Relaxed point defects in MgCd3Te4 (P-43m)

Each is one defect in a periodic cell, named by the atoms that it adds and removes. Nearby atoms may have rearranged, and its site needn't be the most stable one. Unless it was free, the lattice is the bulk crystal's, which may come from another functional.

One interstitial Fe atom (Cd18FeMg6Te24, charge +3, atomic moments summing to 4.4 μB), relaxed in HSE06:
49
Lattice="6.4961 -6.4961 6.4961 6.4961 -6.4961 -6.4961 6.4961 12.9922 0" pbc="T T T"
Te 8.205 -4.962 -4.962
Te 8.136 1.567 -4.837
Te 11.376 4.872 -4.849
Cd 9.84 0.038 -3.212
Cd 12.985 3.24 -3.236
Cd 9.728 6.436 -3.211
Cd 6.406 -3.119 -3.088
Cd 9.772 -6.492 -3.029
Te 11.453 -4.857 -1.579
Te 8.208 -1.627 -1.612
Te 14.594 -1.602 -1.556
Te 11.448 1.61 -1.556
Te 17.828 1.637 -1.613
Te 14.586 4.867 -1.579
Te 11.44 8.035 -1.619
Te 1.716 -1.506 -1.495
Te 4.834 1.52 -1.494
Te 8.141 4.873 -1.504
Mg 6.531 -6.521 0.034
Mg 13.009 -6.458 0.038
Cd 9.833 -3.235 0.028
Cd 16.209 -3.229 0.042
Fe 3.276 0.005 0.028
Mg 6.721 0.001 0.017
Mg 19.32 0.013 0.018
Cd 9.835 3.238 0.043
Cd 16.204 3.243 0.028
Cd 3.27 3.462 0.01
Mg 6.525 6.503 0.029
Cd 9.781 9.547 0.01
Mg 13.018 0.002 0.054
Te 4.845 -1.519 1.535
Te 11.429 -8.137 1.577
Te 8.114 -4.849 1.577
Te 8.171 1.632 1.648
Te 4.949 4.906 1.649
Te 8.104 8.097 1.648
Te 11.397 -1.594 1.668
Te 14.642 1.597 1.666
Te 11.412 4.941 1.659
Cd 9.774 -6.492 3.082
Cd 13.199 -3.09 3.143
Cd 12.84 3.093 3.139
Cd 9.815 0.062 3.287
Cd 6.561 3.262 3.26
Cd 9.703 6.464 3.283
Cd 6.647 -3.375 3.412
Te 8.097 -1.528 4.881
Te 11.402 1.631 4.99

One interstitial Fe atom (Cd18FeMg6Te24, charge +2, atomic moments summing to 3.7 μB), relaxed in HSE06:
49
Lattice="6.4961 -6.4961 6.4961 6.4961 -6.4961 -6.4961 6.4961 12.9922 0" pbc="T T T"
Te 8.141 -4.913 -4.899
Te 11.388 4.876 -4.858
Te 8.129 1.581 -4.839
Cd 6.637 3.349 -3.292
Cd 9.82 0.027 -3.217
Cd 12.997 3.244 -3.233
Cd 9.743 6.455 -3.223
Cd 9.772 -6.496 -3.093
Cd 6.444 -3.141 -3.114
Te 11.362 -11.359 -1.605
Te 4.935 -4.936 -1.611
Te 11.442 -4.87 -1.58
Te 8.187 -1.608 -1.589
Te 14.609 -1.601 -1.561
Te 4.887 1.563 -1.551
Te 11.441 1.608 -1.562
Te 14.599 4.876 -1.577
Te 1.669 -1.555 -1.54
Te 8.144 4.88 -1.526
Mg 6.531 -6.506 0.028
Mg 13.016 -6.469 0.035
Cd 9.821 -3.239 0.026
Cd 16.223 -3.24 0.041
Fe 3.261 0.026 0.036
Mg 6.656 0.012 0.028
Mg 13.023 0.002 0.046
Mg 19.381 0.009 0.016
Cd 9.822 3.241 0.039
Cd 16.227 3.247 0.024
Cd 3.275 3.382 0.016
Mg 6.526 6.494 0.033
Cd 9.774 9.597 0.012
Te 11.426 -8.123 1.594
Te 8.111 -4.848 1.591
Te 4.891 -1.567 1.58
Te 8.167 1.627 1.649
Te 4.937 4.897 1.646
Te 11.421 4.928 1.65
Te 8.112 8.093 1.645
Te 11.409 -1.598 1.659
Te 14.637 1.605 1.655
Cd 9.759 -6.494 3.124
Cd 12.892 3.139 3.186
Cd 9.804 0.036 3.284
Cd 6.554 3.26 3.268
Cd 9.731 6.475 3.281
Cd 6.596 -3.309 3.361
Te 8.114 -1.554 4.899
Te 11.407 1.618 4.973

One interstitial Fe atom (Cd18FeMg6Te24, charge +1, atomic moments summing to 2.8 μB), loosely relaxed in HSE06:
49
Lattice="6.4961 -6.4961 6.4961 6.4961 -6.4961 -6.4961 6.4961 12.9922 0" pbc="T T T"
Te 8.105 1.585 -4.855
Te 11.372 4.857 -4.876
Te 7.975 -4.9 -4.806
Cd 9.727 -6.503 -3.194
Cd 13.032 -3.234 -3.22
Cd 9.801 0.012 -3.247
Cd 6.623 3.349 -3.247
Cd 13.002 3.255 -3.233
Cd 9.754 6.469 -3.242
Cd 6.446 -3.093 -3.095
Te 4.953 1.544 -1.665
Te 4.926 -4.922 -1.61
Te 11.423 -4.914 -1.611
Te 8.197 -1.586 -1.557
Te 14.613 -1.598 -1.565
Te 11.429 1.597 -1.583
Te 14.616 4.864 -1.576
Te 1.726 -1.506 -1.501
Te 8.173 4.889 -1.52
Mg 6.522 -6.511 0.012
Mg 13.022 -6.504 0.008
Cd 9.823 -3.274 0.017
Cd 16.227 -3.278 0.016
Mg 6.58 0.005 0.018
Mg 13.023 0.016 0.045
Mg 19.412 -0.004 0.023
Cd 3.263 3.202 0.04
Cd 16.239 3.194 0.012
Mg 6.499 6.472 0.025
Cd 9.764 9.622 0.018
Cd 9.819 3.213 0.061
Fe 3.389 0.349 0.213
Te 11.407 -8.13 1.576
Te 8.086 -4.844 1.59
Te 4.896 -1.609 1.58
Te 11.423 -1.61 1.638
Te 4.902 4.852 1.618
Te 8.091 8.079 1.635
Te 8.137 1.603 1.651
Te 14.608 1.625 1.677
Te 11.439 4.899 1.653
Cd 9.753 -6.486 3.118
Cd 6.561 -3.235 3.333
Cd 9.806 0.015 3.275
Cd 13.03 3.291 3.321
Cd 9.741 6.472 3.254
Te 4.89 -4.889 4.872
Te 8.171 -1.604 4.928
Te 11.432 1.622 4.931

One interstitial Fe atom (Cd18FeMg6Te24, atomic moments summing to 2.3 μB), relaxed in HSE06:
49
Lattice="6.4961 -6.4961 6.4961 6.4961 -6.4961 -6.4961 6.4961 12.9922 0" pbc="T T T"
Te 7.801 -4.935 -4.933
Te 11.451 -1.509 -4.85
Te 11.354 4.834 -4.896
Te 8.096 1.606 -4.833
Cd 12.976 -3.249 -3.251
Cd 9.743 6.47 -3.278
Cd 9.817 -6.343 -3.205
Cd 6.467 -3.154 -3.152
Cd 9.802 0.061 -3.222
Cd 6.514 3.279 -3.201
Cd 13.036 3.3 -3.232
Te 8.176 -8.05 -1.627
Te 8.199 -1.602 -1.598
Te 14.604 -1.607 -1.613
Te 4.902 1.473 -1.637
Te 11.443 1.644 -1.576
Te 8.12 4.902 -1.57
Te 11.392 8.062 -1.633
Te 11.482 -4.86 -1.492
Cd 9.744 9.691 -0.059
Mg 6.525 -6.5 -0.023
Mg 13.046 -6.525 0.05
Cd 16.198 -3.277 0.003
Mg 6.591 -0.001 -0.007
Mg 13.006 -0.018 0.005
Cd 16.23 3.225 -0.022
Cd 9.775 3.253 0.014
Mg 6.518 6.544 -0.002
Cd 9.786 -3.251 0.05
Cd 3.295 3.277 0.147
Fe 3.585 0.636 0.655
Te 4.933 -1.641 1.48
Te 11.385 -8.134 1.583
Te 8.084 -4.871 1.603
Te 8.123 1.629 1.618
Te 14.599 1.597 1.604
Te 11.409 4.909 1.596
Te 8.106 8.137 1.605
Te 11.401 -1.592 1.652
Cd 9.707 -6.543 3.173
Cd 12.976 3.232 3.23
Cd 9.719 6.484 3.209
Cd 6.538 -3.217 3.293
Cd 9.742 0.015 3.263
Te 11.345 8.115 4.815
Te 8.166 -1.619 4.934
Te 11.382 1.618 4.897
Te 14.586 4.879 4.878
Mg 12.856 6.431 6.41

One interstitial Fe atom (Cd18FeMg6Te24, charge -1, atomic moments summing to 2.9 μB), relaxed in HSE06:
49
Lattice="6.4961 -6.4961 6.4961 6.4961 -6.4961 -6.4961 6.4961 12.9922 0" pbc="T T T"
Te 7.867 -4.807 -4.993
Te 11.278 4.897 -4.932
Cd 9.604 -6.322 -3.385
Cd 12.928 3.324 -3.268
Cd 9.69 6.535 -3.266
Cd 6.414 -3.206 -3.24
Cd 9.695 0.093 -3.248
Te 4.833 1.667 -1.81
Te 8.083 -8.031 -1.67
Te 14.503 -1.606 -1.712
Te 8.035 -1.536 -1.632
Te 11.344 1.686 -1.603
Te 8.02 4.928 -1.639
Te 11.296 8.154 -1.599
Te 11.445 -4.963 -1.439
Cd 9.719 -9.718 -0.085
Cd 9.677 -3.182 -0.051
Cd 16.168 -3.237 -0.098
Mg 12.973 0.041 -0.072
Mg 6.37 0.148 -0.08
Mg 12.936 6.526 -0.065
Mg 13.13 -6.655 -0.033
Cd 3.197 -3.12 -0.024
Mg 19.367 0.006 -0.037
Cd 9.66 3.306 -0.02
Mg 6.489 6.636 -0.043
Cd 4.24 2.252 0.999
Te 11.349 -8.114 1.542
Te 8.04 -4.863 1.517
Te 14.576 -4.864 1.54
Te 11.363 -1.548 1.517
Te 14.571 1.643 1.546
Te 4.761 5.157 1.452
Te 11.339 4.935 1.563
Te 8.079 8.215 1.587
Te 5.002 -1.681 1.672
Te 8.203 1.509 1.661
Fe 5.76 0.756 2.623
Cd 6.277 3.401 3.047
Cd 9.722 -6.453 3.102
Cd 12.957 -3.209 3.116
Cd 12.982 3.306 3.187
Cd 9.667 6.525 3.197
Cd 6.65 -3.233 3.381
Cd 9.733 -0.15 3.375
Te 8.067 -8.01 4.832
Te 11.379 1.675 4.812
Te 11.329 8.104 4.817
Te 8.316 -1.813 5.072

One interstitial Fe atom (Cd18FeMg6Te24, charge -2, atomic moments summing to 3.3 μB), relaxed in HSE06:
49
Lattice="6.4961 -6.4961 6.4961 6.4961 -6.4961 -6.4961 6.4961 12.9922 0" pbc="T T T"
Te 7.876 -4.814 -4.991
Te 11.249 -1.363 -4.997
Te 11.304 4.891 -4.947
Cd 9.632 -6.32 -3.372
Cd 12.803 -3.106 -3.417
Cd 6.419 -3.184 -3.26
Cd 12.977 3.299 -3.312
Cd 9.695 6.493 -3.268
Cd 9.669 0.097 -3.226
Te 4.81 1.678 -1.826
Te 8.093 -8.04 -1.68
Te 14.526 -1.6 -1.693
Te 8.007 4.903 -1.663
Te 11.318 8.118 -1.659
Te 7.983 -1.493 -1.612
Te 11.374 1.695 -1.643
Te 11.408 -4.897 -1.429
Mg 13.114 -6.634 -0.115
Mg 6.461 -6.449 -0.085
Cd 16.187 -3.248 -0.085
Mg 19.387 0.002 -0.059
Mg 12.974 0.059 -0.081
Cd 16.204 3.272 -0.063
Mg 6.459 6.582 -0.058
Cd 3.241 -3.151 -0.026
Cd 9.653 -3.139 -0.014
Mg 6.325 0.184 -0.031
Cd 9.685 3.294 -0.023
Cd 4.26 2.237 1.021
Te 11.358 -8.085 1.516
Te 8.012 -4.85 1.55
Te 14.563 -4.88 1.522
Te 11.362 -1.488 1.54
Te 11.358 4.968 1.539
Te 8.068 8.144 1.548
Te 14.57 1.634 1.562
Te 4.99 -1.678 1.697
Te 8.206 1.535 1.662
Fe 5.793 0.733 2.665
Cd 9.701 -6.46 3.099
Cd 12.937 -3.215 3.086
Cd 12.959 3.316 3.175
Cd 9.677 6.523 3.19
Cd 6.641 -3.199 3.414
Cd 9.685 -0.144 3.391
Te 8.063 -8.032 4.814
Te 11.374 1.664 4.809
Te 11.318 8.107 4.832
Te 8.352 -1.847 5.123

One interstitial Fe atom (Cd18FeMg6Te24, charge -4, atomic moments summing to 2.4 μB), relaxed in HSE06:
49
Lattice="6.4961 -6.4961 6.4961 6.4961 -6.4961 -6.4961 6.4961 12.9922 0" pbc="T T T"
Cd 9.017 -2.314 -5.66
Te 8.152 -5.293 -5.016
Te 11.446 4.731 -4.988
Fe 10.054 -3.087 -3.354
Cd 12.951 3.055 -3.265
Cd 9.504 -6.942 -3.232
Cd 7.313 -2.951 -3.167
Cd 6.388 3.048 -3.201
Cd 9.957 6.405 -3.23
Cd 9.433 -0.493 -3.026
Cd 12.169 -1.879 -2.513
Te 11.239 -5.126 -1.989
Te 5.137 -4.869 -1.776
Te 8.226 4.758 -1.745
Te 11.28 1.527 -1.61
Te 4.453 1.818 -1.645
Te 14.743 -1.476 -1.471
Te 14.48 4.58 -1.433
Te 7.474 -0.911 -1.005
Cd 9.704 -2.73 -0.662
Mg 12.831 -6.41 -0.179
Cd 3.436 -3.33 -0.141
Mg 6.599 6.284 -0.069
Mg 6.542 -6.468 -0.002
Cd 16.196 -3.441 0.012
Cd 9.927 -9.851 0.071
Mg 12.992 0.064 0.064
Cd 9.639 3.089 0.106
Mg 6.034 0.892 0.508
Te 5.479 4.086 1.046
Te 8.288 -4.836 1.354
Te 11.429 -1.703 1.506
Te 8.151 8.027 1.509
Te 11.596 -8.204 1.59
Te 14.542 -5.033 1.593
Te 4.883 -1.682 1.61
Te 11.436 4.842 1.573
Te 14.708 1.524 1.669
Te 8.147 1.876 2.092
Cd 9.899 -6.496 3.058
Cd 6.662 -3.349 3.079
Cd 9.783 -0.097 3.102
Cd 12.999 3.151 3.24
Cd 9.817 6.483 3.194
Te 8.236 -8.227 4.713
Te 5.021 -4.954 4.829
Te 8.024 -1.551 4.827
Te 11.445 1.469 4.913
Mg 13.091 6.277 6.344
